Relaxed structures from a DFT study of a Si vacancy near the interface of SiO2 on Si(001) under 1.5% biaxial tension

They can include metastable forms and reference structures, such as a clean host or a free molecule. Learned potentials proposed many of the starting structures, and made any amorphous part.

A periodic cell (H6O69Si132, charge -4), relaxed in r2SCAN:
207
Lattice="11.0519 0 0 0 11.0519 0 0.5807 0.1501 29.684" pbc="T T T"
O 2.876 8.348 0.182
O 8.473 2.769 0.288
Si 4.495 4.214 0.731
Si 1.725 7.248 0.689
Si 3.998 9.473 0.708
Si 1.356 1.327 0.79
Si 7.385 1.638 0.845
Si 9.333 9.29 0.805
Si 9.586 3.834 0.928
Si 7.632 7.553 0.854
Si 2.905 5.541 1.906
Si 2.893 0.044 2.029
Si 8.493 5.631 2.008
Si 0.123 8.371 2.015
Si 5.695 8.378 1.975
Si 5.801 2.858 2.111
Si 8.454 11.047 2.126
Si 0.065 2.656 2.217
Si 1.539 4.164 3.34
Si 4.333 6.917 3.311
Si 4.323 1.436 3.357
Si 7.127 4.278 3.446
Si 9.897 6.926 3.406
Si 1.507 9.731 3.408
Si 6.984 9.748 3.431
Si 9.792 1.317 3.572
Si 2.93 2.809 4.686
Si 0.208 5.551 4.731
Si 5.69 5.606 4.748
Si 2.958 8.318 4.673
Si 8.444 8.33 4.686
Si 5.663 0.083 4.763
Si 8.459 2.851 4.789
Si 0.16 11.031 4.827
Si 1.549 1.422 6.067
Si 7.066 1.45 6.102
Si 4.306 4.193 6.051
Si 9.856 4.236 6.122
Si 1.574 6.952 6.062
Si 7.088 6.982 6.104
Si 4.332 9.695 6.085
Si 9.801 9.662 6.124
Si 8.43 0.038 7.446
Si 0.158 2.787 7.419
Si 5.681 2.831 7.409
Si 2.946 5.57 7.411
Si 0.158 8.284 7.434
Si 2.906 11.065 7.395
Si 8.494 5.651 7.486
Si 5.759 8.38 7.488
Si 4.275 1.43 8.699
Si 1.562 4.154 8.732
Si 9.864 1.374 8.785
Si 7.085 4.207 8.752
Si 4.333 6.959 8.768
Si 1.487 9.731 8.756
Si 9.838 7.066 8.943
Si 7.176 9.718 8.937
Si 5.622 0.067 10.035
Si 11.218 5.507 10.047
Si 2.927 2.773 10.073
Si 8.42 2.764 10.082
Si 5.763 5.618 10.116
Si 2.87 8.314 10.069
Si 11.034 10.892 10.181
Si 8.858 8.768 10.617
Si 1.5 1.316 11.293
Si 6.973 1.403 11.427
Si 9.824 4.146 11.412
Si 4.339 4.174 11.385
Si 1.514 6.869 11.414
Si 7.202 7.055 11.389
Si 4.248 9.732 11.39
Si 10.91 8.194 12.431
Si 8.31 10.761 12.357
Si 11.206 2.673 12.65
Si 2.942 5.501 12.718
Si 5.643 8.316 12.654
Si 5.62 2.8 12.816
Si 8.431 5.531 12.763
Si 2.821 11.053 12.766
Si 9.689 1.143 13.686
Si 1.31 9.481 13.815
Si 1.551 4.072 14.011
Si 4.307 6.971 14.015
Si 6.967 9.677 14.019
Si 7.064 4.178 14.141
Si 9.835 6.871 14.114
Si 4.225 1.4 14.183
Si 10.982 10.838 15.109
Si 8.496 2.573 15.183
Si 2.755 8.252 15.27
Si 11.23 5.407 15.387
Si 5.81 5.798 15.444
Si 8.353 8.288 15.382
Si 3.055 2.998 15.534
Si 5.632 11.027 15.466
O 0.989 0.792 15.883
Si 10.211 3.584 16.476
Si 4.232 4.677 16.648
Si 4.015 9.703 16.631
Si 9.477 9.868 16.637
Si 7.371 1.124 16.657
Si 1.774 6.596 16.666
Si 0.785 1.975 16.959
O 2.3 2.573 16.998
Si 6.983 7.228 16.997
O 3.023 5.663 17.233
O 8.441 11.037 17.224
H 3.149 10.606 17.451
H 9.733 3.908 17.844
O 6.887 2.062 17.939
O 5.046 4.033 17.937
O 1.025 7.249 17.989
O 10.104 9.096 17.979
Si 5.443 8.63 18.108
O 11.39 1.241 18.352
Si 6.395 3.451 18.598
O 7.606 4.544 18.68
O 9.643 6.532 18.73
Si 10.717 7.766 18.676
Si 8.052 6.119 18.867
O 6.045 9.927 18.985
O 4.886 7.619 19.321
Si 11.128 1.215 19.922
O 5.963 3.109 20.122
O 11.138 8.234 20.19
O 9.535 1.166 20.302
O 0.758 2.543 20.543
O 7.82 6.381 20.498
Si 5.784 10.508 20.466
O 0.707 10.882 20.522
O 4.821 0.754 20.572
O 3.37 2.907 20.792
Si 4.692 7.774 20.913
Si 4.859 2.323 20.979
O 1.748 4.964 21.144
Si 11.087 9.537 21.138
O 7.208 10.98 21.068
Si 1.908 3.337 21.344
O 3.163 7.336 21.267
O 5.054 9.315 21.32
Si 8.751 0.231 21.378
O 9.528 9.864 21.466
O 5.646 6.807 21.796
Si 7.136 6.196 21.95
Si 2.437 6.121 22.052
O 7.075 4.634 22.43
O 5.356 2.54 22.515
O 0.803 9.222 22.527
O 8.833 0.984 22.801
O 1.679 2.896 22.883
O 3.577 5.324 22.881
O 1.383 6.737 23.115
O 7.882 7.027 23.14
Si 6.314 3.535 23.361
H 2.104 3.379 23.599
Si 0.708 8.098 23.681
O 10.224 7.787 24.009
O 7.331 2.598 24.209
Si 8.241 1.252 24.271
O 5.408 4.361 24.422
Si 4.033 5.198 24.416
Si 8.761 7.323 24.473
O 7.373 10.986 24.716
O 4.239 6.669 25.042
O 1.435 8.617 25.016
O 2.816 4.357 25.091
O 9.514 1.543 25.231
O 8.898 5.937 25.315
O 8.149 8.534 25.386
O 5.63 8.934 25.492
H 2.911 10.613 25.471
Si 7.058 9.712 25.7
O 0.842 2.78 25.906
Si 2.236 9.489 26.133
Si 4.718 7.751 26.163
Si 10.394 2.299 26.37
Si 2.119 3.662 26.388
O 9.587 3.68 26.71
O 3.385 8.482 26.741
Si 9.177 5.262 26.775
O 3.255 2.727 27.049
O 5.473 4.2 27.155
O 5.576 6.888 27.243
O 1.198 10.093 27.219
O 7.05 10.369 27.181
O 1.685 4.857 27.362
O 10.62 1.179 27.522
O 5.469 1.481 27.498
O 10.405 6.095 27.452
O 7.785 5.402 27.577
Si 4.705 2.888 27.768
Si 6.195 5.498 27.854
Si 6.268 0.268 28.267
Si 11.31 10.935 28.27
Si 0.637 5.609 28.353
O 10.205 9.933 28.892
O 1.46 6.812 29.041
O 5.216 10.368 29.04
H 7.917 7.449 29.099
O 7.347 1 29.206
O 4.533 3.221 29.331
O 11.108 4.508 29.358
O 5.919 5.431 29.44
O 1.136 0.401 29.501
H 2.498 2.447 29.525

A periodic cell (H6O69Si132, charge -4), relaxed in r2SCAN:
207
Lattice="11.0519 0 0 0 11.0519 0 0.5807 0.1501 29.684" pbc="T T T"
O 2.853 8.32 0.164
O 8.442 2.735 0.267
Si 4.466 4.185 0.71
Si 1.697 7.224 0.666
Si 3.975 9.449 0.68
Si 1.324 1.292 0.772
Si 7.351 1.605 0.822
Si 7.588 7.513 0.804
Si 9.297 9.253 0.768
Si 9.549 3.811 0.898
Si 2.876 5.514 1.896
Si 2.863 0.015 2.023
Si 8.439 5.596 1.998
Si 0.096 8.338 2
Si 5.672 8.344 1.959
Si 5.762 2.819 2.101
Si 8.414 11.009 2.11
Si 11.083 2.63 2.201
Si 1.509 4.133 3.322
Si 4.308 6.886 3.299
Si 4.306 1.385 3.36
Si 7.093 4.223 3.443
Si 9.854 6.893 3.389
Si 1.47 9.701 3.4
Si 6.952 9.71 3.439
Si 9.762 1.271 3.547
Si 2.899 2.774 4.685
Si 0.168 5.505 4.724
Si 2.933 8.302 4.672
Si 8.411 8.285 4.717
Si 5.625 0.034 4.802
Si 8.387 2.734 4.793
Si 5.674 5.586 4.755
Si 0.101 10.978 4.851
Si 4.274 4.169 6.042
Si 1.559 6.909 6.032
Si 1.508 1.388 6.059
Si 9.823 4.116 6.065
Si 7.008 7.001 6.143
Si 4.32 9.619 6.133
Si 7.058 1.327 6.188
Si 9.698 9.662 6.18
Si 11.163 2.724 7.426
Si 5.637 2.773 7.379
Si 8.436 5.535 7.356
Si 2.935 5.563 7.406
Si 11.173 8.248 7.361
Si 2.898 11.056 7.368
Si 5.925 8.579 7.65
Si 8.118 10.756 7.697
Si 9.702 1.281 8.658
Si 4.276 1.384 8.725
Si 1.533 4.134 8.694
Si 7.047 4.154 8.703
Si 9.812 6.885 8.737
Si 4.375 7.012 8.651
Si 1.495 9.665 8.69
Si 8.293 8.395 9.701
Si 5.759 10.978 9.788
Si 8.402 2.733 10.039
Si 2.911 2.769 10.033
Si 11.204 5.489 10.022
Si 5.686 5.571 10.024
Si 2.921 8.319 10.023
Si 11.147 11.029 10.026
Si 9.698 9.571 11.232
Si 1.529 1.358 11.348
Si 6.906 1.36 11.298
Si 1.528 6.894 11.342
Si 7.129 6.989 11.272
Si 4.312 9.803 11.281
Si 9.8 4.138 11.374
Si 4.32 4.161 11.365
Si 11.103 8.234 12.623
Si 5.668 8.36 12.566
Si 8.326 10.998 12.554
Si 11.213 2.738 12.667
Si 2.955 5.546 12.694
Si 8.42 5.561 12.709
Si 5.661 2.801 12.78
Si 2.905 11.07 12.752
Si 9.726 1.307 13.833
Si 1.437 9.581 13.929
Si 1.583 4.123 14.007
Si 4.35 7.022 13.974
Si 6.982 9.676 14.013
Si 7.061 4.223 14.127
Si 9.805 6.893 14.109
Si 4.263 1.442 14.174
Si 11.016 10.905 15.161
Si 8.502 2.704 15.285
Si 2.854 8.291 15.308
Si 11.267 5.468 15.368
Si 5.828 5.848 15.424
Si 8.372 8.328 15.403
Si 5.676 11.073 15.45
Si 3.083 3.036 15.534
O 1.022 0.86 15.931
Si 10.254 3.689 16.533
Si 4.256 4.723 16.632
Si 7.39 1.172 16.682
Si 1.811 6.647 16.664
Si 4.096 9.753 16.654
Si 9.499 9.914 16.659
Si 0.815 2.053 16.994
O 2.333 2.643 17.015
Si 7.002 7.253 17.005
O 3.036 5.689 17.233
O 8.458 11.078 17.241
H 3.214 10.663 17.447
O 5.073 4.077 17.916
H 9.855 4.051 17.915
O 6.867 2.064 17.98
O 1.037 7.289 17.978
O 10.114 9.129 17.996
Si 5.497 8.666 18.133
O 11.4 1.307 18.373
Si 6.398 3.479 18.605
O 7.628 4.553 18.677
O 9.656 6.562 18.737
Si 10.731 7.793 18.68
Si 8.067 6.132 18.865
O 6.102 9.95 19.023
O 4.909 7.653 19.328
Si 11.115 1.249 19.939
O 5.937 3.163 20.126
O 11.16 8.254 20.193
O 9.518 1.186 20.303
O 7.82 6.386 20.492
Si 5.79 10.538 20.49
O 0.695 10.911 20.527
O 4.821 0.782 20.556
O 0.726 2.576 20.576
O 3.348 2.916 20.784
Si 4.7 7.8 20.919
Si 4.842 2.349 20.972
O 1.745 4.988 21.136
Si 11.082 9.559 21.136
O 7.193 11.025 21.125
O 3.172 7.354 21.261
O 5.046 9.344 21.331
Si 8.749 0.247 21.387
Si 1.896 3.362 21.352
O 9.514 9.871 21.439
O 5.653 6.831 21.801
Si 7.137 6.204 21.945
Si 2.44 6.141 22.044
O 7.069 4.644 22.428
O 5.336 2.556 22.509
O 0.783 9.247 22.533
O 8.871 0.981 22.817
O 1.679 2.927 22.893
O 3.575 5.332 22.871
O 1.387 6.76 23.102
O 7.898 7.033 23.125
Si 6.306 3.541 23.355
H 2.112 3.406 23.608
Si 0.708 8.113 23.679
O 10.231 7.784 24.025
O 7.322 2.591 24.188
Si 8.23 1.244 24.267
O 5.403 4.366 24.418
Si 4.022 5.196 24.409
Si 8.763 7.319 24.468
O 7.354 10.976 24.692
O 4.212 6.665 25.04
O 1.447 8.631 25.005
O 2.803 4.348 25.076
O 9.485 1.525 25.25
O 8.882 5.927 25.302
O 8.143 8.529 25.374
O 5.619 8.916 25.468
H 2.911 10.628 25.495
Si 7.043 9.701 25.676
O 0.821 2.765 25.888
Si 2.235 9.494 26.137
Si 4.705 7.743 26.155
Si 10.378 2.286 26.372
Si 2.1 3.646 26.367
O 9.573 3.67 26.703
O 3.382 8.484 26.742
Si 9.156 5.249 26.761
O 3.232 2.705 27.023
O 5.446 4.183 27.136
O 5.561 6.873 27.231
O 1.18 10.077 27.216
O 7.029 10.352 27.158
O 1.664 4.839 27.343
O 10.38 6.086 27.438
O 10.612 1.171 27.526
O 5.447 1.462 27.47
O 7.761 5.378 27.558
Si 4.681 2.867 27.744
Si 6.171 5.477 27.836
Si 6.24 0.246 28.24
Si 0.612 5.588 28.332
Si 11.28 10.91 28.263
O 10.161 9.903 28.856
O 1.433 6.792 29.017
H 7.883 7.429 29.044
O 5.184 10.345 29.006
O 7.323 0.969 29.177
O 4.504 3.193 29.307
O 11.076 4.483 29.329
O 5.892 5.402 29.421
O 1.089 0.346 29.517
H 2.452 2.388 29.473

A periodic cell (H6O69Si132, charge -3, net moment 1 μB), relaxed in r2SCAN:
207
Lattice="11.0519 0 0 0 11.0519 0 0.5807 0.1501 29.684" pbc="T T T"
O 2.879 8.352 0.184
O 8.473 2.776 0.289
Si 4.498 4.22 0.717
Si 1.725 7.251 0.675
Si 4.001 9.479 0.696
Si 1.354 1.333 0.776
Si 7.384 1.641 0.833
Si 7.631 7.557 0.841
Si 9.338 9.299 0.802
Si 9.587 3.845 0.914
Si 2.907 5.548 1.903
Si 2.895 0.054 2.023
Si 8.491 5.64 2.009
Si 0.133 8.374 2.015
Si 5.698 8.383 1.974
Si 5.8 2.863 2.106
Si 8.456 11.061 2.129
Si 0.069 2.671 2.211
Si 1.538 4.178 3.34
Si 4.332 6.924 3.31
Si 4.325 1.442 3.354
Si 7.124 4.282 3.443
Si 9.898 6.935 3.405
Si 1.513 9.741 3.405
Si 6.985 9.758 3.431
Si 9.796 1.337 3.569
Si 2.929 2.816 4.687
Si 0.207 5.564 4.74
Si 5.689 5.61 4.75
Si 2.956 8.327 4.681
Si 8.443 8.338 4.694
Si 5.665 0.09 4.769
Si 8.458 2.86 4.8
Si 0.161 11.043 4.828
Si 1.548 1.433 6.069
Si 7.069 1.455 6.111
Si 4.303 4.199 6.053
Si 9.859 4.248 6.135
Si 1.57 6.966 6.073
Si 7.084 6.988 6.105
Si 4.328 9.709 6.092
Si 9.801 9.675 6.126
Si 0.158 2.796 7.423
Si 5.682 2.839 7.412
Si 2.943 5.579 7.414
Si 0.158 8.31 7.448
Si 2.902 11.078 7.399
Si 8.439 0.046 7.461
Si 8.488 5.668 7.499
Si 5.756 8.382 7.489
Si 4.276 1.439 8.698
Si 1.555 4.169 8.732
Si 9.875 1.385 8.795
Si 7.086 4.212 8.755
Si 4.327 6.968 8.77
Si 1.487 9.753 8.771
Si 7.172 9.72 8.936
Si 9.835 7.091 8.953
Si 5.616 0.069 10.04
Si 2.936 2.795 10.071
Si 8.423 2.77 10.083
Si 11.211 5.518 10.061
Si 5.75 5.612 10.11
Si 2.867 8.321 10.073
Si 11.07 10.94 10.209
Si 8.763 8.696 10.638
Si 1.528 1.345 11.305
Si 6.977 1.401 11.419
Si 9.821 4.147 11.421
Si 4.344 4.175 11.394
Si 1.52 6.87 11.419
Si 7.16 7.016 11.431
Si 4.246 9.732 11.398
Si 8.316 10.74 12.336
Si 10.9 8.187 12.43
Si 11.211 2.679 12.659
Si 2.941 5.498 12.729
Si 5.624 8.309 12.677
Si 5.624 2.789 12.82
Si 8.426 5.516 12.787
Si 2.826 11.056 12.775
Si 9.703 1.123 13.67
Si 1.308 9.48 13.81
Si 1.553 4.071 14.024
Si 4.3 6.958 14.034
Si 6.977 9.662 14.017
Si 9.832 6.866 14.123
Si 4.231 1.395 14.191
Si 7.06 4.161 14.155
Si 10.986 10.83 15.113
Si 8.5 2.548 15.171
Si 2.745 8.245 15.272
Si 11.229 5.401 15.395
Si 8.355 8.281 15.391
Si 3.059 2.992 15.543
Si 5.812 5.788 15.458
Si 5.641 11.019 15.461
O 0.992 0.794 15.871
Si 10.211 3.568 16.465
Si 4.017 9.698 16.621
Si 9.482 9.86 16.645
Si 7.375 1.114 16.66
Si 4.232 4.669 16.662
Si 1.772 6.591 16.677
Si 0.787 1.965 16.963
O 2.302 2.564 17
Si 6.985 7.221 17.004
O 3.023 5.658 17.234
O 8.445 11.028 17.225
H 3.158 10.62 17.427
H 9.702 3.891 17.82
O 6.89 2.06 17.928
O 5.047 4.024 17.944
O 1.028 7.247 17.996
O 10.108 9.088 17.98
Si 5.438 8.625 18.109
O 11.387 1.225 18.346
Si 6.398 3.443 18.605
O 7.608 4.538 18.675
O 9.646 6.523 18.724
Si 10.719 7.759 18.687
Si 8.058 6.11 18.873
O 6.035 9.928 18.974
O 4.879 7.613 19.312
Si 11.131 1.206 19.921
O 5.971 3.096 20.124
O 11.135 8.228 20.198
O 9.537 1.159 20.296
O 0.764 2.538 20.526
O 7.823 6.378 20.496
Si 5.784 10.503 20.463
O 0.711 10.874 20.519
O 4.822 0.748 20.573
O 3.375 2.906 20.788
Si 4.687 7.766 20.909
Si 4.86 2.317 20.983
O 1.747 4.959 21.138
Si 11.09 9.534 21.145
O 7.212 10.969 21.055
Si 1.91 3.332 21.336
O 3.159 7.331 21.26
O 5.055 9.306 21.311
Si 8.751 0.227 21.376
O 9.532 9.863 21.472
O 5.644 6.796 21.784
Si 7.134 6.191 21.948
Si 2.434 6.115 22.048
O 7.078 4.629 22.426
O 5.357 2.537 22.517
O 0.809 9.218 22.531
O 8.826 0.987 22.795
O 1.676 2.888 22.873
O 3.577 5.32 22.876
O 1.384 6.731 23.114
O 7.876 7.027 23.137
Si 6.316 3.534 23.361
H 2.106 3.366 23.59
Si 0.708 8.09 23.681
O 10.221 7.781 24.002
O 7.331 2.599 24.213
Si 8.241 1.253 24.266
O 5.413 4.366 24.42
Si 4.034 5.199 24.41
Si 8.759 7.32 24.466
O 7.376 10.986 24.714
O 4.234 6.669 25.04
O 1.427 8.605 25.023
O 2.821 4.352 25.088
O 9.516 1.544 25.226
O 8.894 5.934 25.31
O 8.15 8.53 25.384
O 5.63 8.936 25.487
H 2.898 10.612 25.464
Si 7.06 9.71 25.691
O 0.843 2.78 25.907
Si 2.233 9.485 26.129
Si 4.716 7.753 26.154
Si 10.393 2.299 26.364
Si 2.122 3.662 26.382
O 9.588 3.68 26.713
O 3.387 8.486 26.74
Si 9.176 5.261 26.767
O 3.254 2.726 27.053
O 5.475 4.202 27.154
O 5.576 6.892 27.239
O 1.2 10.088 27.226
O 7.053 10.365 27.178
O 1.692 4.859 27.36
O 10.403 6.097 27.447
O 10.617 1.179 27.521
O 5.476 1.485 27.496
O 7.788 5.405 27.58
Si 4.707 2.89 27.761
Si 6.197 5.503 27.843
Si 6.274 0.268 28.254
Si 0.639 5.612 28.337
Si 11.309 10.937 28.263
O 10.203 9.936 28.895
O 1.457 6.818 29.036
O 5.22 10.373 29.036
H 7.923 7.457 29.086
O 7.353 0.993 29.204
O 4.538 3.22 29.329
O 11.113 4.518 29.355
O 5.919 5.439 29.434
O 1.127 0.401 29.506
H 2.496 2.45 29.51

A periodic cell (H6O69Si132, charge -3, net moment 1 μB), relaxed in r2SCAN:
207
Lattice="11.0519 0 0 0 11.0519 0 0.5807 0.1501 29.684" pbc="T T T"
O 2.859 8.327 0.171
O 8.456 2.747 0.275
Si 4.474 4.19 0.707
Si 1.705 7.229 0.666
Si 3.982 9.453 0.684
Si 1.338 1.304 0.768
Si 7.368 1.614 0.823
Si 7.608 7.525 0.82
Si 9.308 9.262 0.774
Si 9.569 3.815 0.904
Si 2.881 5.518 1.885
Si 2.876 0.024 2.008
Si 8.466 5.608 1.986
Si 0.098 8.346 1.99
Si 5.677 8.35 1.95
Si 5.778 2.83 2.088
Si 8.435 11.02 2.102
Si 0.052 2.641 2.194
Si 4.302 1.413 3.338
Si 1.516 4.148 3.323
Si 4.309 6.891 3.281
Si 7.1 4.252 3.416
Si 9.872 6.901 3.385
Si 1.48 9.712 3.374
Si 6.96 9.724 3.408
Si 9.774 1.296 3.537
Si 2.915 8.288 4.631
Si 5.635 0.054 4.746
Si 2.909 2.789 4.668
Si 0.177 5.522 4.719
Si 5.661 5.575 4.72
Si 8.416 8.302 4.664
Si 8.43 2.813 4.75
Si 0.14 11.014 4.805
Si 1.529 1.405 6.049
Si 4.282 4.17 6.038
Si 1.549 6.926 6.038
Si 4.273 9.668 6.039
Si 7.037 1.427 6.077
Si 9.826 4.183 6.093
Si 7.058 6.948 6.071
Si 9.781 9.637 6.091
Si 5.663 2.807 7.397
Si 11.194 2.768 7.407
Si 2.918 5.551 7.396
Si 8.458 5.599 7.446
Si 5.685 8.332 7.424
Si 11.171 8.254 7.41
Si 2.891 11.053 7.376
Si 8.408 11.057 7.414
Si 4.259 1.414 8.695
Si 1.531 4.15 8.729
Si 7.05 4.188 8.744
Si 1.491 9.682 8.714
Si 9.818 1.369 8.756
Si 4.313 6.917 8.76
Si 7.049 9.708 8.799
Si 9.782 7.007 8.865
Si 5.615 0.051 10.047
Si 2.906 2.766 10.077
Si 8.415 2.771 10.073
Si 11.18 5.519 10.051
Si 5.731 5.58 10.131
Si 2.881 8.307 10.056
Si 11.132 10.972 10.11
Si 9.582 9.382 11.021
Si 7.234 7.057 11.205
Si 1.525 1.342 11.356
Si 6.991 1.398 11.414
Si 4.322 4.15 11.384
Si 9.81 4.152 11.422
Si 1.52 6.872 11.391
Si 4.259 9.713 11.4
Si 8.377 10.89 12.51
Si 11.05 8.229 12.573
Si 5.706 8.277 12.582
Si 11.216 2.717 12.683
Si 2.957 5.518 12.723
Si 8.388 5.569 12.706
Si 5.645 2.805 12.822
Si 2.871 11.067 12.792
Si 9.724 1.254 13.812
Si 1.4 9.542 13.92
Si 1.576 4.101 14.027
Si 4.345 7 13.995
Si 6.988 9.647 14.003
Si 7.083 4.212 14.145
Si 9.8 6.878 14.102
Si 4.261 1.419 14.202
Si 11.016 10.884 15.169
Si 8.507 2.661 15.276
Si 2.826 8.267 15.31
Si 11.253 5.453 15.374
Si 5.82 5.821 15.44
Si 8.372 8.304 15.403
Si 5.683 11.038 15.45
Si 3.078 3.017 15.552
O 1.022 0.844 15.926
Si 10.249 3.66 16.528
Si 4.083 9.728 16.646
Si 7.393 1.143 16.686
Si 4.251 4.699 16.654
Si 1.797 6.627 16.679
Si 9.501 9.883 16.666
Si 0.812 2.027 17.003
O 2.331 2.616 17.026
Si 7.005 7.225 17.007
O 3.031 5.671 17.234
O 8.461 11.05 17.24
H 3.215 10.658 17.429
H 9.829 4.017 17.905
O 5.069 4.051 17.93
O 6.867 2.045 17.97
O 1.035 7.262 17.997
O 10.115 9.099 17.997
Si 5.482 8.639 18.131
O 11.391 1.277 18.371
Si 6.399 3.453 18.615
O 7.627 4.53 18.674
O 9.655 6.537 18.738
Si 10.729 7.769 18.698
Si 8.069 6.105 18.876
O 6.088 9.929 19.004
O 4.901 7.626 19.32
Si 11.122 1.227 19.944
O 5.949 3.133 20.133
O 11.151 8.237 20.206
O 9.526 1.167 20.307
O 7.818 6.368 20.495
Si 5.793 10.515 20.481
O 0.704 10.888 20.526
O 4.829 0.762 20.558
O 0.743 2.554 20.565
O 3.36 2.902 20.792
Si 4.695 7.777 20.916
Si 4.85 2.327 20.984
O 1.747 4.969 21.142
O 7.205 10.991 21.101
Si 11.09 9.544 21.152
O 3.167 7.335 21.257
O 5.049 9.321 21.318
Si 8.752 0.232 21.393
Si 1.904 3.343 21.356
O 9.526 9.863 21.464
O 5.651 6.809 21.794
Si 2.44 6.123 22.049
Si 7.135 6.188 21.952
O 7.071 4.628 22.432
O 5.348 2.536 22.518
O 0.8 9.231 22.541
O 8.851 0.982 22.814
O 1.681 2.904 22.894
O 3.58 5.322 22.874
O 1.392 6.744 23.113
O 7.89 7.023 23.131
Si 6.31 3.529 23.365
H 2.109 3.383 23.61
Si 0.71 8.096 23.687
O 10.228 7.773 24.014
O 7.325 2.589 24.21
Si 8.233 1.242 24.275
O 5.406 4.359 24.424
Si 4.027 5.191 24.412
Si 8.763 7.312 24.469
O 7.361 10.974 24.706
O 4.221 6.66 25.044
O 1.434 8.611 25.024
O 2.809 4.345 25.081
O 9.497 1.522 25.249
O 8.885 5.923 25.308
O 8.148 8.523 25.38
O 5.625 8.916 25.479
H 2.908 10.613 25.479
Si 7.051 9.696 25.684
O 0.829 2.766 25.895
Si 2.237 9.485 26.137
Si 4.71 7.741 26.158
Si 10.385 2.286 26.372
Si 2.108 3.646 26.372
O 9.58 3.667 26.713
O 3.386 8.481 26.747
Si 9.163 5.247 26.765
O 3.239 2.706 27.035
O 5.458 4.183 27.148
O 5.566 6.874 27.239
O 1.199 10.083 27.229
O 7.039 10.348 27.171
O 1.674 4.838 27.352
O 10.387 6.084 27.446
O 10.62 1.173 27.532
O 5.457 1.463 27.483
O 7.772 5.382 27.572
Si 4.689 2.868 27.749
Si 6.182 5.481 27.841
Si 6.253 0.247 28.246
Si 0.623 5.592 28.333
Si 11.294 10.916 28.265
O 10.179 9.908 28.868
O 1.444 6.796 29.024
O 5.2 10.351 29.025
H 7.892 7.42 29.068
O 7.331 0.975 29.192
O 4.51 3.195 29.316
O 11.096 4.495 29.347
O 5.901 5.409 29.43
O 1.093 0.359 29.528
H 2.469 2.403 29.477
